Relaxed point defects in BeCN2 (I-42d)

Each is one defect in a periodic cell, named by the atoms that it adds and removes. Nearby atoms may have rearranged, and its site needn't be the most stable one. Unless it was free, the lattice is the bulk crystal's, which may come from another functional.

One interstitial Cu atom (Be32C32CuN64, charge +1), loosely relaxed in r2SCAN:
129
Lattice="0 -7.4949 -6.9507 -7.4949 0 -6.9507 7.4949 0 -6.9507" pbc="T T T"
N -0.954 -6.705 -18.269
C 0.005 -7.381 -17.389
N -2.992 -6.569 -16.519
N 0.751 -6.53 -16.506
N -0.781 -4.687 -16.512
C 3.736 -5.633 -15.658
Be -1.909 -7.489 -15.637
C -0.011 -5.612 -15.638
Be 1.865 -3.759 -15.646
N -4.692 -6.405 -14.78
N -0.947 -6.401 -14.783
N 2.796 -6.406 -14.798
N -2.822 -4.861 -14.782
N 0.926 -4.868 -14.784
N -0.963 -2.638 -14.788
Be -0.015 -7.492 -13.895
C -1.888 -5.631 -13.914
C 1.873 -5.642 -13.918
Be -0.004 -3.758 -13.923
N 1.246 -2.951 -13.162
N -1.264 -0.819 -13.161
N -6.393 -6.574 -13.044
N -2.649 -6.57 -13.048
N 1.1 -6.574 -13.049
N 4.801 -6.524 -13.047
N -4.865 -4.696 -13.047
N -1.122 -4.691 -13.044
N 2.676 -4.741 -13.046
N -2.669 -2.815 -13.038
Cu -0.014 -1.891 -12.453
C -5.599 -7.489 -12.183
C 5.555 -7.472 -12.21
Be -3.758 -5.634 -12.186
Be -0.012 -5.648 -12.19
Be 3.738 -5.633 -12.16
C -1.919 -3.778 -12.182
C 1.919 -3.795 -12.21
C 5.614 -3.757 -12.169
N -4.677 -6.722 -11.313
N -0.944 -6.738 -11.311
N 2.795 -6.738 -11.301
N 0.933 -4.562 -11.316
N -6.571 -4.528 -11.309
N -2.839 -4.546 -11.311
N 4.679 -4.527 -11.3
N -4.701 -2.991 -11.306
N 2.817 -3.007 -11.316
N -2.838 -0.764 -11.314
N -1.008 -3.079 -11.212
N 0.985 -0.696 -11.213
Be -0.01 -1.888 -10.618
Be -1.894 -5.654 -10.44
Be 1.869 -5.65 -10.427
Be -5.621 -5.613 -10.441
Be 5.606 -5.616 -10.428
C -0.028 -3.89 -10.438
C -3.774 -3.769 -10.443
C 3.751 -3.764 -10.435
C 7.483 -3.756 -10.434
Be -2.014 -1.893 -10.436
Be 1.993 -1.879 -10.436
Be 5.615 -1.885 -10.429
N -2.986 -6.569 -9.571
N 0.762 -6.58 -9.561
N -4.529 -4.697 -9.572
N -0.772 -4.738 -9.553
N 2.973 -4.698 -9.568
N -6.738 -2.825 -9.568
N -3.002 -2.831 -9.57
N 0.766 -2.823 -9.568
N 4.502 -2.823 -9.57
N -4.523 -0.948 -9.57
N -0.787 -0.948 -9.57
N 2.982 -0.94 -9.572
C -0.008 -5.656 -8.686
C 3.738 -5.634 -8.695
Be -1.888 -3.769 -8.705
Be 1.889 -3.777 -8.686
Be 5.61 -3.749 -8.695
C -3.752 -1.887 -8.707
C 3.73 -1.885 -8.708
C 7.484 -1.886 -8.702
Be -5.63 -0.021 -8.694
Be 1.867 -0.002 -8.705
Be 5.61 -0.013 -8.696
C -0.009 -1.885 -8.591
N -4.653 -2.653 -7.86
N 4.632 -1.12 -7.861
N -0.947 -6.398 -7.833
N -2.817 -4.861 -7.848
N 0.927 -4.865 -7.832
N -0.944 -2.659 -7.816
N 2.791 -2.655 -7.835
N -6.553 -1.133 -7.839
N -2.811 -1.117 -7.836
N 0.924 -1.112 -7.816
C -1.892 -5.622 -6.968
C 1.868 -5.634 -6.963
Be -3.74 -3.769 -6.971
Be 3.732 -3.76 -6.959
C -5.581 -1.917 -6.991
C 5.56 -1.852 -6.99
Be -3.752 -0.012 -6.959
Be 3.721 -0.001 -6.97
Be 7.48 -0.013 -6.973
Be -0.005 -3.773 -6.943
C -1.889 -1.883 -6.948
C 1.869 -1.887 -6.948
N -1.12 -4.691 -6.097
N -2.65 -2.823 -6.094
N 1.096 -2.821 -6.091
N -4.846 -0.957 -6.085
N -1.114 -0.95 -6.091
N 2.631 -0.948 -6.093
Be -0.009 -5.618 -5.238
C 1.861 -3.76 -5.222
Be -3.739 -1.887 -5.225
Be -0.009 -1.885 -5.214
Be 3.719 -1.884 -5.225
C -1.882 -0.012 -5.223
C 1.861 -0.013 -5.22
N -0.946 -2.988 -4.354
N -2.814 -0.78 -4.354
N 0.927 -0.782 -4.354
Be 1.859 -1.886 -3.479
C -3.742 -0.002 -3.492
C -0.009 -0.015 -3.483
C 3.723 -0.006 -3.484
N -0.777 -0.946 -2.618

One interstitial Cu atom (Be32C32CuN64, charge +3), loosely relaxed in r2SCAN:
129
Lattice="0 -7.4949 -6.9507 -7.4949 0 -6.9507 7.4949 0 -6.9507" pbc="T T T"
N -0.927 -6.727 -18.283
C 0.015 -7.491 -17.407
N 0.77 -6.556 -16.541
N -2.982 -6.54 -16.537
N -0.765 -4.689 -16.542
Be -1.872 -7.49 -15.665
Be 1.865 -7.485 -15.67
C 0 -5.624 -15.674
N -4.679 -6.399 -14.797
N -0.939 -6.396 -14.809
N 2.797 -6.37 -14.801
N -2.795 -4.872 -14.801
N 0.941 -4.85 -14.812
N -0.889 -2.657 -14.813
Be -3.751 -7.489 -13.905
Be -0.033 -7.48 -13.925
Be 3.738 -7.409 -13.944
C -1.859 -5.647 -13.923
C 1.86 -5.596 -13.922
Be -3.736 -3.832 -13.942
Be 0.037 -3.765 -13.925
C -1.762 -1.906 -13.948
N -6.382 -6.565 -13.053
N -2.636 -6.566 -13.055
N 4.861 -6.553 -13.057
N 1.061 -6.515 -13.057
N -4.858 -4.69 -13.055
N -1.058 -4.73 -13.057
N 2.64 -4.679 -13.055
N -2.461 -2.977 -13.119
N 1.117 -2.816 -13.051
N -1.068 -0.957 -13.049
C 5.665 -7.476 -12.215
C 1.796 -7.428 -12.155
Be -3.746 -5.656 -12.188
Be 3.75 -5.588 -12.187
C -1.794 -3.816 -12.156
C 1.883 -3.746 -12.172
Be 0.046 -1.883 -12.174
Be 0.002 -5.622 -12.138
N -4.68 -6.736 -11.312
N -0.946 -6.727 -11.3
N 2.792 -6.681 -11.315
N -2.789 -4.563 -11.313
N -6.564 -4.519 -11.33
N 0.949 -4.518 -11.298
N 4.682 -4.509 -11.309
N -4.711 -3.028 -11.317
N -0.905 -3.007 -11.306
N 2.814 -2.975 -11.306
N 0.949 -0.77 -11.309
N -2.783 -0.72 -11.314
Be -3.748 -1.877 -10.69
C 3.735 -7.377 -10.452
Be -5.628 -5.639 -10.46
Be 5.632 -5.607 -10.46
C -3.733 -3.867 -10.454
C -0.027 -7.484 -10.423
Be -1.861 -5.653 -10.413
Be 1.865 -5.591 -10.412
C 0.03 -3.759 -10.424
C 3.745 -3.74 -10.438
Be -1.734 -1.887 -10.439
Be 1.883 -1.876 -10.434
N -2.978 -6.575 -9.554
N 0.759 -6.555 -9.567
N -4.51 -4.704 -9.587
N -0.757 -4.687 -9.567
N 2.982 -4.67 -9.554
N -6.733 -2.821 -9.587
N -2.971 -2.806 -9.608
N 0.779 -2.81 -9.56
N 4.515 -2.809 -9.556
N -4.522 -0.944 -9.608
N -0.761 -0.929 -9.586
N 2.983 -0.94 -9.556
Be -1.865 -7.488 -8.681
Be 1.845 -7.478 -8.697
C -3.744 -5.63 -8.705
C 0.002 -5.621 -8.693
C 3.746 -5.615 -8.704
Be -5.621 -3.753 -8.715
Be -1.844 -3.764 -8.696
Be 1.869 -3.753 -8.68
Be 5.634 -3.76 -8.721
C -0.012 -1.874 -8.714
C 3.749 -1.875 -8.702
C -3.747 -1.875 -8.615
N 0.892 -1.094 -7.862
N -0.934 -6.388 -7.829
N 0.938 -4.855 -7.828
N -2.813 -4.846 -7.848
N -4.678 -2.647 -7.835
N -0.949 -2.637 -7.846
N 2.815 -2.617 -7.78
N -6.543 -1.11 -7.848
N -2.816 -1.102 -7.837
N 4.683 -1.134 -7.78
Be 0.024 -7.493 -6.972
C -1.866 -5.609 -6.973
C 1.87 -5.634 -6.972
Be -3.74 -3.754 -6.955
Be -0.022 -3.75 -6.972
C -5.618 -1.873 -6.958
C -1.876 -1.874 -6.958
C 1.769 -1.843 -6.997
N 2.468 -0.769 -6.167
N -1.112 -4.678 -6.102
N -2.644 -2.807 -6.1
N 1.072 -2.79 -6.1
N -4.846 -0.944 -6.1
N -1.113 -0.933 -6.101
Cu 3.753 -1.869 -5.769
C 1.831 -3.766 -5.266
Be 0.001 -5.621 -5.249
C -1.88 -3.741 -5.229
Be -3.745 -1.875 -5.221
Be -0.042 -1.866 -5.224
C -5.612 -0.009 -5.232
C -1.88 -0.005 -5.221
N -0.947 -2.976 -4.358
N -2.812 -0.773 -4.355
N 0.906 -0.743 -4.355
C -0.014 -3.754 -3.509
Be -1.881 -1.872 -3.483
Be 1.735 -1.862 -3.488
C -3.743 -0.008 -3.486
N -0.776 -0.94 -2.609
C 0.014 -1.875 -1.763

One interstitial Cu atom (Be32C32CuN64, charge -1), loosely relaxed in r2SCAN:
129
Lattice="0 -7.4949 -6.9507 -7.4949 0 -6.9507 7.4949 0 -6.9507" pbc="T T T"
C 1.84 -7.473 -19.093
C -1.773 -7.354 -18.923
N -0.934 -6.577 -18.075
C 3.682 -7.48 -17.416
C 0.032 -7.451 -17.34
Be -1.897 -5.568 -17.292
N -3.01 -6.562 -16.488
N 0.781 -6.529 -16.469
N -0.758 -4.673 -16.511
C 3.718 -5.61 -15.653
C 0.002 -1.939 -15.651
C -0.004 -5.603 -15.624
Be 1.855 -3.741 -15.621
N -0.9 -2.831 -14.942
N -4.705 -6.396 -14.761
N -0.947 -6.399 -14.775
N 2.765 -6.362 -14.786
N -2.824 -4.869 -14.79
N 0.92 -4.846 -14.745
Be 3.596 -7.476 -13.987
C -1.883 -5.65 -13.898
C 1.853 -5.616 -13.907
Be 3.734 -3.754 -13.897
C 1.862 -1.889 -13.87
Be -7.458 -7.435 -13.843
Be -0.004 -3.766 -13.843
C -1.345 -2.506 -13.642
N -4.845 -4.665 -13.05
N -2.662 -6.578 -13.038
N 1.097 -6.576 -13.035
N -6.381 -6.508 -13.029
N 4.85 -6.526 -13.032
N -1.116 -4.779 -12.992
N 2.637 -4.708 -13.034
N -2.583 -2.996 -13.006
N 1.142 -2.843 -13.019
N -0.845 -0.599 -12.664
Be -0.2 -2.055 -12.339
Be -3.765 -5.626 -12.172
Be 3.73 -5.632 -12.164
C 1.875 -3.771 -12.165
C 5.607 -3.753 -12.159
Be -3.68 -1.886 -12.195
Be 3.722 -1.878 -12.154
Be 0 -5.665 -12.147
C -1.916 -3.883 -12.081
N -4.699 -6.69 -11.323
N -0.95 -6.749 -11.281
N 2.8 -6.74 -11.294
N -6.549 -4.506 -11.304
N 0.926 -4.545 -11.293
N 4.667 -4.53 -11.292
N -4.662 -2.973 -11.314
N 2.786 -3.008 -11.314
N -2.783 -0.731 -11.254
N 0.95 -0.702 -11.255
N -2.845 -4.586 -11.242
N -0.979 -3.056 -11.248
Be 1.792 -1.874 -10.508
Be -5.629 -5.605 -10.421
Be -1.895 -5.649 -10.404
Be 1.857 -5.642 -10.42
C -3.764 -3.758 -10.415
C -0.019 -3.77 -10.415
C 3.711 -3.756 -10.443
Be -1.859 -1.878 -10.421
Be 5.585 -1.884 -10.416
C -3.76 -0.006 -10.407
N 2.849 -0.95 -9.693
N -3.038 -6.52 -9.606
N 2.95 -4.702 -9.561
N -6.7 -2.811 -9.592
N -2.99 -2.813 -9.556
N 0.752 -2.823 -9.569
N 4.444 -2.814 -9.6
N -0.76 -0.93 -9.552
N 0.757 -6.583 -9.546
N -4.549 -4.662 -9.547
N -0.775 -4.711 -9.545
N -4.534 -0.945 -9.545
Be -1.953 -7.492 -8.807
Be 5.568 -3.77 -8.758
C 3.617 -1.838 -8.804
C -0.015 -5.637 -8.681
C 3.72 -5.636 -8.683
Be -1.883 -3.752 -8.693
Be 1.849 -3.754 -8.697
C -3.762 -1.883 -8.681
C -0.007 -1.877 -8.697
Be -5.651 -0.024 -8.661
Be -1.88 -0.006 -8.69
Be 1.851 -0.003 -8.713
N 4.368 -0.932 -8.136
N -0.963 -6.398 -7.828
N 0.922 -4.854 -7.822
N -2.828 -4.843 -7.832
N 2.772 -2.65 -7.845
N -4.694 -2.646 -7.808
N -0.948 -2.649 -7.822
N -6.602 -1.14 -7.782
N -2.824 -1.11 -7.818
N 0.925 -1.11 -7.823
C -1.888 -5.605 -6.956
Be 3.753 -3.75 -6.985
Be -0.008 -3.749 -6.95
C -1.887 -1.881 -6.951
C 1.859 -1.888 -6.965
Be -0.01 -0.009 -6.954
C 1.873 -5.606 -6.946
Be -3.772 -0.012 -6.94
Cu 5.45 -0.931 -6.849
N -1.115 -4.678 -6.084
N -2.657 -2.816 -6.078
N 1.096 -2.812 -6.084
N 2.636 -0.951 -6.09
N -4.876 -0.933 -6.067
N -1.118 -0.946 -6.082
Be -0.001 -5.591 -5.19
C 1.881 -3.74 -5.225
Be -0.012 -1.882 -5.21
C -1.894 -0.013 -5.21
C 1.867 -0.016 -5.213
N -0.952 -2.981 -4.344
N -2.837 -0.767 -4.349
N 0.932 -0.785 -4.348
C 0.004 -3.748 -3.479
Be 1.885 -1.879 -3.491
C -0.011 -0.028 -3.468
N -0.779 -0.966 -2.611

One interstitial Cu atom (Be32C32CuN64, charge -3), loosely relaxed in r2SCAN:
129
Lattice="0 -7.4949 -6.9507 -7.4949 0 -6.9507 7.4949 0 -6.9507" pbc="T T T"
C 1.851 -7.489 -19.119
N -0.938 -6.678 -18.259
C -0.006 -7.478 -17.42
Be 1.863 -5.623 -17.374
N 0.766 -6.56 -16.511
N -2.956 -6.528 -16.472
N -0.771 -4.672 -16.511
Be -1.861 -7.485 -15.647
C 0.005 -5.612 -15.636
C 3.723 -5.626 -15.65
Be 1.858 -3.741 -15.632
C 0.003 -1.894 -15.639
N -4.669 -6.395 -14.771
N -0.909 -6.413 -14.775
N 2.772 -6.377 -14.79
N -2.774 -4.86 -14.77
N 0.929 -4.835 -14.769
N -0.887 -2.661 -14.849
Be -3.732 -3.832 -13.953
Be -3.741 -7.491 -13.899
Be 3.71 -7.4 -13.917
C -1.833 -5.646 -13.892
C 1.86 -5.608 -13.91
C 5.615 -5.615 -13.898
C 1.901 -1.884 -13.883
Be -0.021 -0.012 -13.88
Be -0.022 -3.686 -13.834
C -1.253 -2.253 -13.484
N -4.854 -4.683 -13.056
N -6.391 -6.559 -13.047
N -2.63 -6.568 -13.041
N 1.102 -6.52 -13.028
N 4.839 -6.519 -13.034
N -1.054 -4.779 -12.997
N 2.664 -4.697 -13.042
N -2.377 -2.971 -13.001
N 1.195 -2.832 -13.019
N -1.06 -0.867 -12.963
C 5.615 -7.47 -12.174
Be -3.753 -5.62 -12.181
C 1.915 -3.766 -12.163
Be -0.067 -2.008 -12.242
Be 3.755 -1.872 -12.152
C 1.915 -7.399 -12.106
Be 0.031 -5.648 -12.145
Be 3.754 -5.607 -12.144
C -1.848 -3.864 -12.084
N -4.694 -6.695 -11.335
N -0.939 -6.723 -11.284
N -2.831 -4.569 -11.267
N -6.56 -4.53 -11.291
N 0.955 -4.536 -11.282
N 4.7 -4.51 -11.302
N 2.823 -2.997 -11.301
N 0.931 -0.754 -11.318
N 2.81 -6.605 -11.178
N -0.945 -3.063 -11.231
N -4.702 -3 -11.24
N -2.787 -0.701 -11.228
C -3.782 -7.468 -10.466
Be -1.877 -1.876 -10.456
Be 1.832 -1.878 -10.49
C -0.006 -7.494 -10.405
C 3.763 -7.41 -10.384
Be -1.887 -5.645 -10.403
Be 5.636 -5.597 -10.423
C -3.764 -3.763 -10.411
C 0 -3.768 -10.419
C 3.756 -3.741 -10.418
Be 1.876 -5.581 -10.347
N 2.905 -0.923 -9.694
N -3.013 -6.529 -9.597
N -6.717 -2.806 -9.575
N -2.982 -2.813 -9.565
N 0.721 -2.802 -9.632
N 4.517 -2.783 -9.607
N -4.509 -0.92 -9.556
N -0.806 -0.917 -9.619
N 0.752 -6.566 -9.532
N -4.535 -4.68 -9.547
N -0.771 -4.715 -9.532
N 3.001 -4.679 -9.544
C -0.066 -1.847 -8.779
C 3.722 -1.769 -8.817
C -0.017 -5.662 -8.661
C 3.764 -5.597 -8.685
Be -1.88 -3.759 -8.692
Be 5.614 -3.692 -8.684
C -3.743 -1.87 -8.694
Be -5.628 0 -8.676
Be 1.859 -0.045 -8.69
Be 5.582 -0.017 -8.694
Be 1.747 -3.688 -8.643
N 2.821 -2.708 -7.978
N 4.52 -0.941 -8.041
N -0.979 -2.631 -7.861
N 0.895 -1.193 -7.898
N -0.965 -6.413 -7.811
N -2.822 -4.853 -7.833
N 0.924 -4.918 -7.827
N -4.669 -2.64 -7.827
N -6.548 -1.114 -7.802
N -2.813 -1.091 -7.829
C 1.5 -2.409 -7.382
C 1.865 -5.637 -6.965
Be -3.737 -3.754 -6.955
Be 0.103 -3.668 -7.038
C -1.87 -1.869 -6.97
Be 0.066 -0.041 -6.948
Cu 3.849 -1.9 -6.589
N -1.097 -4.663 -6.112
N -2.638 -2.8 -6.092
N -4.839 -0.929 -6.079
N -1.088 -0.939 -6.088
N 1.103 -2.824 -6.003
N 2.693 -0.701 -5.872
Be -0.003 -5.601 -5.24
C -1.855 -3.741 -5.228
C 1.855 -3.741 -5.211
Be 0.049 -1.849 -5.209
C -1.862 -0.001 -5.213
Be 3.517 -1.645 -4.822
N -0.925 -2.966 -4.352
N -2.808 -0.757 -4.359
N 0.933 -0.719 -4.307
C 0.003 -3.745 -3.482
Be -1.864 -1.862 -3.471
Be 1.831 -1.856 -3.461
N -0.764 -0.93 -2.604

One interstitial Cu atom (Be32C32CuN64, charge -2, atomic moments summing to 0.8 μB), loosely relaxed in r2SCAN:
129
Lattice="0 -7.4949 -6.9507 -7.4949 0 -6.9507 7.4949 0 -6.9507" pbc="T T T"
C 1.832 -7.47 -19.096
C -1.785 -7.334 -18.956
N -0.944 -6.569 -18.073
C 3.677 -7.478 -17.413
C 0.024 -7.446 -17.354
Be -1.895 -5.568 -17.29
N -3.013 -6.561 -16.487
N 0.783 -6.532 -16.47
N -0.75 -4.679 -16.518
C 0.002 -1.939 -15.656
C 0.001 -5.606 -15.623
C 3.715 -5.61 -15.649
Be 1.849 -3.74 -15.616
N -0.865 -2.867 -14.962
N -4.707 -6.395 -14.762
N -0.946 -6.407 -14.776
N 2.776 -6.366 -14.777
N -2.821 -4.875 -14.788
N 0.924 -4.852 -14.742
Be 3.657 -7.47 -13.956
C -1.881 -5.666 -13.888
C 1.858 -5.619 -13.909
C 5.598 -5.596 -13.893
Be 3.732 -3.753 -13.895
C 1.858 -1.89 -13.87
Be -7.49 -7.436 -13.845
Be -0.02 -3.772 -13.816
C -1.286 -2.626 -13.633
N -4.844 -4.665 -13.051
N -2.673 -6.591 -13.036
N 1.103 -6.577 -13.033
N -6.384 -6.506 -13.035
N 4.839 -6.482 -13.004
N -1.121 -4.83 -12.972
N 2.637 -4.705 -13.03
N -2.575 -3.021 -13.004
N 1.15 -2.838 -13.014
N -0.876 -0.567 -12.687
Be -0.233 -2.043 -12.373
Be -3.769 -5.627 -12.169
Be 3.733 -5.615 -12.154
C 1.877 -3.765 -12.166
C 5.608 -3.748 -12.154
Be -3.655 -1.876 -12.213
Be 3.718 -1.873 -12.151
Be 0.004 -5.676 -12.141
Be 7.491 -5.595 -12.14
C -1.922 -3.903 -12.08
N -4.702 -6.688 -11.323
N -0.952 -6.749 -11.276
N 2.796 -6.732 -11.289
N -6.547 -4.506 -11.305
N 0.926 -4.542 -11.293
N 4.667 -4.518 -11.281
N -4.658 -2.97 -11.319
N 2.788 -3.005 -11.311
N -2.791 -0.721 -11.259
N 0.943 -0.696 -11.262
N -2.85 -4.595 -11.231
N -0.983 -3.061 -11.249
Be 1.783 -1.868 -10.52
Be -1.897 -5.651 -10.396
Be -5.631 -5.604 -10.419
Be 1.854 -5.638 -10.417
C -3.766 -3.758 -10.416
C -0.022 -3.764 -10.419
C -7.488 -3.747 -10.429
C 3.715 -3.749 -10.436
Be -1.861 -1.869 -10.438
Be 5.586 -1.878 -10.401
C -3.762 -0.004 -10.411
N 2.837 -0.95 -9.705
N -3.04 -6.517 -9.601
N 2.95 -4.699 -9.558
N -6.692 -2.809 -9.6
N -2.991 -2.81 -9.56
N 0.752 -2.818 -9.571
N 4.442 -2.811 -9.594
N -0.76 -0.929 -9.556
N 0.756 -6.576 -9.544
N -4.555 -4.658 -9.544
N -0.775 -4.704 -9.545
N -4.538 -0.942 -9.544
Be -1.953 -7.489 -8.779
Be 5.58 -3.775 -8.757
C 3.608 -1.828 -8.807
C -0.021 -5.628 -8.675
C 3.722 -5.636 -8.681
Be -1.885 -3.749 -8.696
Be 1.848 -3.75 -8.696
C -3.764 -1.883 -8.685
C -0.008 -1.873 -8.7
Be -5.658 -0.023 -8.658
Be -1.88 -0.006 -8.697
Be 1.859 -0.001 -8.707
N 4.341 -0.915 -8.155
N -0.964 -6.381 -7.829
N -2.83 -4.834 -7.832
N 0.924 -4.845 -7.82
N 2.768 -2.652 -7.844
N -4.692 -2.645 -7.808
N -0.948 -2.647 -7.822
N -6.602 -1.141 -7.785
N -2.826 -1.11 -7.82
N 0.924 -1.106 -7.824
Be 3.762 -3.751 -6.982
C -1.888 -1.879 -6.951
C 1.864 -1.882 -6.967
Be -0.007 -0.007 -6.952
C 1.872 -5.604 -6.946
Be -0.005 -3.743 -6.946
Cu 5.48 -1.043 -6.933
Be -3.778 -0.015 -6.941
N -1.11 -4.667 -6.081
N -2.658 -2.81 -6.076
N 1.101 -2.807 -6.081
N -4.878 -0.93 -6.067
N -1.118 -0.946 -6.08
N 2.638 -0.947 -6.088
C 1.885 -3.738 -5.223
Be -0.009 -1.88 -5.206
C -1.896 -0.016 -5.205
C 1.873 -0.015 -5.213
N -0.952 -2.976 -4.34
N -2.838 -0.768 -4.344
N 0.934 -0.782 -4.347
Be 1.888 -1.879 -3.496
C -0.012 -0.024 -3.466
N -0.771 -0.96 -2.613

One interstitial Cu atom (Be32C32CuN64, atomic moments summing to 0.7 μB), loosely relaxed in r2SCAN:
129
Lattice="0 -7.4949 -6.9507 -7.4949 0 -6.9507 7.4949 0 -6.9507" pbc="T T T"
C 1.852 -7.478 -19.104
C -1.762 -7.387 -18.91
N -0.927 -6.598 -18.082
C 3.684 -7.483 -17.422
C 0.023 -7.453 -17.322
Be -1.898 -5.577 -17.301
N -3.007 -6.565 -16.488
N 0.782 -6.537 -16.471
N -0.76 -4.68 -16.514
C 0.005 -1.929 -15.652
C -0.007 -5.61 -15.627
Be 1.86 -3.744 -15.631
N -0.871 -2.855 -14.889
N -4.705 -6.4 -14.763
N -0.945 -6.4 -14.772
N 2.763 -6.356 -14.789
N -2.823 -4.87 -14.787
N 0.927 -4.855 -14.756
Be 3.559 -7.474 -13.992
Be -7.446 -7.444 -13.851
C -1.881 -5.645 -13.9
C 1.853 -5.618 -13.907
Be 0.025 -3.816 -13.864
Be 3.731 -3.752 -13.895
C 1.849 -1.887 -13.882
C -1.571 -2.427 -13.787
N -2.653 -6.574 -13.038
N 1.095 -6.575 -13.033
N -6.384 -6.522 -13.028
N 4.868 -6.538 -13.028
N -1.102 -4.755 -13
N -4.85 -4.673 -13.048
N 2.625 -4.699 -13.033
N -2.603 -2.987 -13.007
N 1.088 -2.825 -13.013
N -0.839 -0.669 -12.676
Be -3.758 -5.624 -12.173
Be 3.727 -5.635 -12.164
C 1.859 -3.772 -12.161
C 5.608 -3.754 -12.161
Be -3.698 -1.883 -12.185
Be 3.722 -1.883 -12.16
Be -0.001 -5.665 -12.144
Be -7.492 -5.594 -12.14
C -1.888 -3.858 -12.097
Be -0.002 -1.893 -12.094
N -0.951 -6.75 -11.281
N -4.705 -6.7 -11.327
N 2.802 -6.742 -11.295
N -2.827 -4.566 -11.257
N -6.551 -4.505 -11.303
N 0.924 -4.546 -11.287
N 4.668 -4.535 -11.297
N -4.665 -2.974 -11.315
N -0.956 -3.032 -11.264
N 2.782 -3.007 -11.313
N -2.778 -0.742 -11.254
N 0.949 -0.728 -11.249
Be 1.82 -1.888 -10.478
Be -5.63 -5.606 -10.425
Be -1.892 -5.639 -10.416
Be 1.86 -5.646 -10.419
C -3.757 -3.753 -10.421
C -0.014 -3.773 -10.411
C 3.716 -3.764 -10.444
Be -5.612 -1.88 -10.439
Be -1.866 -1.884 -10.408
Be 5.585 -1.889 -10.427
C -3.758 -0.007 -10.407
N 2.856 -0.95 -9.688
N 0.756 -6.587 -9.551
N -3.041 -6.511 -9.622
N -4.543 -4.663 -9.557
N 2.953 -4.703 -9.561
N -6.708 -2.812 -9.585
N -2.99 -2.815 -9.553
N 0.755 -2.826 -9.562
N 4.454 -2.816 -9.595
N -0.775 -4.708 -9.546
N -4.531 -0.947 -9.548
N -0.761 -0.932 -9.545
Be -1.956 -7.476 -8.843
Be 5.574 -3.792 -8.757
C 3.622 -1.847 -8.799
C -3.777 -5.606 -8.707
C -0.012 -5.641 -8.688
C 3.721 -5.64 -8.684
Be -1.883 -3.753 -8.689
Be 1.85 -3.763 -8.692
C -3.765 -1.885 -8.679
C -0.009 -1.881 -8.688
Be -5.645 -0.022 -8.67
Be -1.884 -0.008 -8.682
Be 1.851 -0.006 -8.708
N 4.351 -0.902 -8.149
N -0.964 -6.402 -7.829
N 0.92 -4.863 -7.821
N -2.828 -4.845 -7.829
N -4.704 -2.65 -7.806
N -0.946 -2.652 -7.819
N 2.775 -2.652 -7.842
N -6.603 -1.135 -7.795
N -2.827 -1.113 -7.817
N 0.926 -1.116 -7.822
C -1.882 -5.6 -6.957
Be 3.731 -3.767 -6.986
C -1.887 -1.883 -6.951
C 1.856 -1.89 -6.96
Be -0.009 -0.012 -6.951
C 1.872 -5.613 -6.946
Be -0.008 -3.754 -6.949
Cu 5.433 -0.815 -6.872
Be -3.768 -0.012 -6.941
N -1.114 -4.683 -6.082
N -2.655 -2.818 -6.08
N 1.095 -2.815 -6.084
N 2.633 -0.952 -6.087
N -4.882 -0.94 -6.074
N -1.12 -0.947 -6.084
C 1.878 -3.742 -5.225
Be -0.014 -1.882 -5.212
C -1.891 -0.015 -5.211
C 1.864 -0.016 -5.21
N -2.839 -0.77 -4.353
N -0.95 -2.985 -4.345
N 0.931 -0.786 -4.346
C 0.001 -3.751 -3.481
C -0.011 -0.031 -3.471
N -0.784 -0.975 -2.608
